Relaxed surfaces of C7Zr4Hf10O14Cs4 (R3)

Miller indices refer to the conventional cell with roughly a = 8.6 Å, c = 29.9 Å. A slab's termination, or an adsorbate's site, needn't be the most stable one. Unless it was free, the lattice is the bulk crystal's, which may come from another functional.

A (0001) slab (14 C, 8 Cs, 20 Hf, 28 O and 8 Zr atoms), relaxed in RPBE with the first 45 atoms held:
78
Lattice="8.6731 0 0 0 15.0222 0 0 0 26.5008" pbc="T T F"
Cs 6.257 2.861 7.163
Cs 8.135 8.187 7.152
Cs 4.254 12.503 7.154
O 7.45 1.46 9.526
O 4.379 2.504 9.487
O 6.841 4.626 9.511
O 0.585 6.785 9.522
O 6.216 7.835 9.52
O 8.664 9.986 9.477
O 5.54 11.135 9.514
O 2.537 12.167 9.522
O 4.933 14.258 9.515
O 1.856 0.324 9.585
O 1.221 3.602 9.583
O 3.701 5.745 9.586
O 3.133 8.956 9.571
O 8.025 13.262 9.58
Hf 0 0 10.612
Zr 5.566 1.084 10.61
Zr 2.492 2.149 10.61
Hf 8.066 3.216 10.614
Zr 4.952 4.278 10.61
Hf 1.855 5.377 10.614
Hf 7.426 6.429 10.614
Hf 4.337 7.511 10.612
Zr 1.229 8.595 10.61
Zr 6.829 9.66 10.61
Hf 3.729 10.727 10.614
Zr 0.615 11.789 10.61
Hf 6.191 12.888 10.614
Hf 3.089 13.94 10.614
C 3.721 0.702 11.958
C 0.614 1.785 11.959
C 6.205 2.871 11.958
C 3.084 3.938 11.958
C 0 5.007 11.97
C 5.575 6.087 11.959
C 2.484 7.151 11.959
C 8.057 8.213 11.958
C 4.951 9.296 11.959
C 1.868 10.382 11.958
C 7.421 11.449 11.958
C 4.337 12.518 11.97
C 1.238 13.598 11.959
C 6.821 14.662 11.959
Hf 1.855 0.359 13.344
Hf 7.438 1.422 13.343
Zr 4.339 2.508 13.259
Hf 1.247 3.573 13.311
Hf 6.805 4.653 13.309
Hf 3.721 5.721 13.325
Hf 0.625 6.809 13.312
Hf 6.202 7.876 13.319
Hf 3.09 8.945 13.326
Zr 0 10.009 13.26
Hf 5.585 11.076 13.307
Hf 2.467 12.156 13.304
Hf 8.062 13.23 13.343
Hf 4.963 14.313 13.303
O 8.672 0 14.367
O 5.581 1.061 14.409
O 2.46 2.143 14.412
O 8.05 3.239 14.402
O 4.959 4.309 14.415
O 1.842 5.356 14.414
O 7.445 6.425 14.411
O 4.334 7.51 14.408
O 1.258 8.569 14.419
O 6.791 9.652 14.418
O 3.718 10.75 14.416
O 0.628 11.821 14.413
O 6.175 12.865 14.41
O 3.119 13.943 14.41
Cs 8.656 4.917 16.849
Cs 4.337 12.576 16.797
Cs 4.298 2.359 16.866
Cs 8.659 10.173 16.908
Cs 4.317 7.49 17.294

A (0001) slab with CO added as an adsorbate (15 C, 8 Cs, 20 Hf, 29 O and 8 Zr atoms), relaxed in RPBE with the first 47 atoms held:
80
Lattice="8.6731 0 0 0 15.0222 0 0 0 26.5008" pbc="T T F"
Cs 4.304 7.493 6.753
Cs 4.29 2.346 7.115
Cs 8.653 10.2 7.077
Cs 8.649 4.918 7.167
Cs 4.337 12.574 7.206
O 5.576 1.063 9.6
O 2.464 2.145 9.6
O 8.051 3.241 9.614
O 4.959 4.308 9.593
O 1.841 5.357 9.6
O 7.443 6.423 9.603
O 4.334 7.51 9.616
O 1.255 8.571 9.594
O 6.792 9.654 9.591
O 3.72 10.751 9.596
O 0.627 11.817 9.6
O 6.17 12.866 9.606
O 3.12 13.939 9.605
O 8.671 0.001 9.676
Hf 1.85 0.357 10.719
Hf 7.439 1.424 10.719
Zr 4.337 2.504 10.707
Hf 1.25 3.572 10.693
Hf 6.804 4.643 10.693
Hf 3.72 5.73 10.719
Hf 0.618 6.808 10.693
Hf 6.187 7.868 10.719
Hf 3.103 8.935 10.719
Zr 0 10.015 10.707
Hf 5.587 11.083 10.693
Hf 2.468 12.154 10.693
Hf 8.057 13.242 10.719
Hf 4.955 14.319 10.693
C 3.721 0.702 12.043
C 0.614 1.785 12.041
C 6.205 2.871 12.043
C 3.084 3.938 12.043
C 0 5.007 12.031
C 5.575 6.087 12.041
C 2.484 7.151 12.041
C 8.057 8.213 12.043
C 4.951 9.296 12.041
C 1.868 10.382 12.043
C 7.421 11.449 12.043
C 4.337 12.518 12.031
C 1.238 13.598 12.041
C 6.821 14.662 12.041
Zr 5.562 1.066 13.403
Zr 2.478 2.151 13.446
Hf 8.065 3.225 13.391
Zr 4.945 4.294 13.399
Hf 1.849 5.37 13.435
Hf 7.428 6.424 13.385
Zr 1.236 8.59 13.397
Zr 6.816 9.664 13.4
Hf 3.716 10.72 13.391
Zr 0.611 11.788 13.437
Hf 6.195 12.872 13.396
Hf 3.087 13.945 13.388
Hf 4.331 7.515 13.453
Hf 8.671 15.018 13.459
O 3.7 5.747 14.45
O 1.858 0.325 14.452
O 7.457 1.46 14.488
O 4.374 2.508 14.521
O 1.221 3.603 14.45
O 6.846 4.637 14.494
O 0.591 6.78 14.494
O 6.213 7.833 14.495
O 3.136 8.956 14.458
O 8.668 9.987 14.535
O 5.541 11.134 14.5
O 2.535 12.17 14.495
O 8.028 13.26 14.457
O 4.937 14.257 14.494
Cs 4.263 12.512 16.83
Cs 6.231 2.977 16.893
Cs 8.085 8.067 16.881
C 5.704 5.869 19.229
O 4.946 6.343 19.97

A (0001) slab with CO added as an adsorbate (15 C, 8 Cs, 20 Hf, 29 O and 8 Zr atoms), relaxed in RPBE with the first 45 atoms held:
80
Lattice="8.6731 0 0 0 15.0222 0 0 0 26.5008" pbc="T T F"
Cs 6.257 2.861 7.163
Cs 8.135 8.187 7.152
Cs 4.254 12.503 7.154
O 7.45 1.46 9.526
O 4.379 2.504 9.487
O 6.841 4.626 9.511
O 0.585 6.785 9.522
O 6.216 7.835 9.52
O 8.664 9.986 9.477
O 5.54 11.135 9.514
O 2.537 12.167 9.522
O 4.933 14.258 9.515
O 1.856 0.324 9.585
O 1.221 3.602 9.583
O 3.701 5.745 9.586
O 3.133 8.956 9.571
O 8.025 13.262 9.58
Hf 0 0 10.612
Zr 5.566 1.084 10.61
Zr 2.492 2.149 10.61
Hf 8.066 3.216 10.614
Zr 4.952 4.278 10.61
Hf 1.855 5.377 10.614
Hf 7.426 6.429 10.614
Hf 4.337 7.511 10.612
Zr 1.229 8.595 10.61
Zr 6.829 9.66 10.61
Hf 3.729 10.727 10.614
Zr 0.615 11.789 10.61
Hf 6.191 12.888 10.614
Hf 3.089 13.94 10.614
C 3.721 0.702 11.958
C 0.614 1.785 11.959
C 6.205 2.871 11.958
C 3.084 3.938 11.958
C 0 5.007 11.97
C 5.575 6.087 11.959
C 2.484 7.151 11.959
C 8.057 8.213 11.958
C 4.951 9.296 11.959
C 1.868 10.382 11.958
C 7.421 11.449 11.958
C 4.337 12.518 11.97
C 1.238 13.598 11.959
C 6.821 14.662 11.959
Hf 1.855 0.365 13.334
Hf 7.44 1.422 13.344
Zr 4.344 2.507 13.257
Hf 1.25 3.579 13.317
Hf 6.803 4.653 13.294
Hf 3.727 5.721 13.321
Hf 0.627 6.808 13.31
Hf 6.199 7.878 13.33
Hf 3.095 8.951 13.299
Zr 0.008 10.006 13.294
Hf 5.574 11.085 13.306
Hf 2.468 12.151 13.279
Hf 8.065 13.236 13.321
Hf 4.966 14.309 13.328
O 5.579 1.06 14.407
O 2.453 2.143 14.413
O 8.045 3.239 14.404
O 4.96 4.306 14.417
O 1.841 5.365 14.435
O 7.442 6.421 14.402
O 4.327 7.512 14.408
O 1.286 8.546 14.422
O 6.78 9.664 14.419
O 3.703 10.747 14.412
O 0.628 11.839 14.439
O 6.193 12.852 14.416
O 3.102 13.947 14.405
O 0 15.02 14.372
Cs 8.317 4.9 16.832
Cs 7.45 11.233 16.844
Cs 4.156 2.378 16.86
Cs 3.075 7.733 16.97
Cs 3.101 12.615 16.95
C 2.459 4.721 19.208
O 2.524 4.681 20.373

A (0001) slab with CO added as an adsorbate (15 C, 8 Cs, 20 Hf, 29 O and 8 Zr atoms), relaxed in RPBE with the first 45 atoms held:
80
Lattice="8.6731 0 0 0 15.0222 0 0 0 26.5008" pbc="T T F"
Cs 6.257 2.861 7.163
Cs 8.135 8.187 7.152
Cs 4.254 12.503 7.154
O 7.45 1.46 9.526
O 4.379 2.504 9.487
O 6.841 4.626 9.511
O 0.585 6.785 9.522
O 6.216 7.835 9.52
O 8.664 9.986 9.477
O 5.54 11.135 9.514
O 2.537 12.167 9.522
O 4.933 14.258 9.515
O 1.856 0.324 9.585
O 1.221 3.602 9.583
O 3.701 5.745 9.586
O 3.133 8.956 9.571
O 8.025 13.262 9.58
Hf 0 0 10.612
Zr 5.566 1.084 10.61
Zr 2.492 2.149 10.61
Hf 8.066 3.216 10.614
Zr 4.952 4.278 10.61
Hf 1.855 5.377 10.614
Hf 7.426 6.429 10.614
Hf 4.337 7.511 10.612
Zr 1.229 8.595 10.61
Zr 6.829 9.66 10.61
Hf 3.729 10.727 10.614
Zr 0.615 11.789 10.61
Hf 6.191 12.888 10.614
Hf 3.089 13.94 10.614
C 3.721 0.702 11.958
C 0.614 1.785 11.959
C 6.205 2.871 11.958
C 3.084 3.938 11.958
C 0 5.007 11.97
C 5.575 6.087 11.959
C 2.484 7.151 11.959
C 8.057 8.213 11.958
C 4.951 9.296 11.959
C 1.868 10.382 11.958
C 7.421 11.449 11.958
C 4.337 12.518 11.97
C 1.238 13.598 11.959
C 6.821 14.662 11.959
Hf 1.863 0.374 13.299
Hf 7.438 1.422 13.338
Zr 4.34 2.504 13.256
Hf 1.254 3.574 13.318
Hf 6.805 4.65 13.298
Hf 3.727 5.723 13.334
Hf 0.624 6.808 13.302
Hf 6.198 7.876 13.335
Hf 3.1 8.95 13.284
Zr 0.005 10.016 13.317
Hf 5.571 11.084 13.28
Hf 2.481 12.151 13.318
Hf 8.061 13.232 13.305
Hf 4.962 14.308 13.342
O 5.585 1.058 14.413
O 2.451 2.141 14.418
O 8.046 3.237 14.409
O 4.963 4.306 14.416
O 1.837 5.363 14.428
O 7.443 6.421 14.402
O 4.318 7.516 14.414
O 1.281 8.547 14.417
O 6.767 9.666 14.421
O 3.718 10.719 14.394
O 0.629 11.862 14.441
O 6.193 12.853 14.402
O 3.084 13.95 14.409
O 0.013 15.01 14.409
Cs 8.508 4.932 16.812
Cs 1.375 13.812 16.826
Cs 4.404 2.48 16.863
Cs 2.878 8.179 16.928
Cs 6.412 11.239 16.925
C 2.635 4.992 19.16
O 2.878 4.983 20.302

A (0001) slab (14 C, 8 Cs, 20 Hf, 28 O and 8 Zr atoms), relaxed in RPBE with the first 47 atoms held:
78
Lattice="8.6731 0 0 0 15.0222 0 0 0 26.5008" pbc="T T F"
Cs 4.304 7.493 6.753
Cs 4.29 2.346 7.115
Cs 8.653 10.2 7.077
Cs 8.649 4.918 7.167
Cs 4.337 12.574 7.206
O 5.576 1.063 9.6
O 2.464 2.145 9.6
O 8.051 3.241 9.614
O 4.959 4.308 9.593
O 1.841 5.357 9.6
O 7.443 6.423 9.603
O 4.334 7.51 9.616
O 1.255 8.571 9.594
O 6.792 9.654 9.591
O 3.72 10.751 9.596
O 0.627 11.817 9.6
O 6.17 12.866 9.606
O 3.12 13.939 9.605
O 8.671 0.001 9.676
Hf 1.85 0.357 10.719
Hf 7.439 1.424 10.719
Zr 4.337 2.504 10.707
Hf 1.25 3.572 10.693
Hf 6.804 4.643 10.693
Hf 3.72 5.73 10.719
Hf 0.618 6.808 10.693
Hf 6.187 7.868 10.719
Hf 3.103 8.935 10.719
Zr 0 10.015 10.707
Hf 5.587 11.083 10.693
Hf 2.468 12.154 10.693
Hf 8.057 13.242 10.719
Hf 4.955 14.319 10.693
C 3.721 0.702 12.043
C 0.614 1.785 12.041
C 6.205 2.871 12.043
C 3.084 3.938 12.043
C 0 5.007 12.031
C 5.575 6.087 12.041
C 2.484 7.151 12.041
C 8.057 8.213 12.043
C 4.951 9.296 12.041
C 1.868 10.382 12.043
C 7.421 11.449 12.043
C 4.337 12.518 12.031
C 1.238 13.598 12.041
C 6.821 14.662 12.041
Zr 5.562 1.063 13.397
Zr 2.478 2.152 13.445
Hf 8.066 3.225 13.389
Zr 4.944 4.295 13.399
Hf 1.85 5.371 13.436
Hf 7.427 6.424 13.388
Zr 1.238 8.59 13.392
Zr 6.814 9.663 13.397
Hf 3.716 10.721 13.392
Zr 0.613 11.789 13.436
Hf 6.195 12.872 13.397
Hf 3.088 13.944 13.391
Hf 4.333 7.515 13.454
Hf 8.671 15.018 13.458
O 1.858 0.326 14.451
O 7.456 1.46 14.492
O 4.378 2.506 14.525
O 1.222 3.603 14.452
O 6.846 4.632 14.5
O 3.7 5.748 14.453
O 0.592 6.783 14.497
O 6.216 7.836 14.501
O 3.135 8.956 14.459
O 8.669 9.988 14.534
O 5.542 11.133 14.498
O 2.535 12.17 14.494
O 8.029 13.26 14.456
O 4.938 14.258 14.494
Cs 6.239 2.878 16.843
Cs 8.137 8.192 16.857
Cs 4.258 12.501 16.856
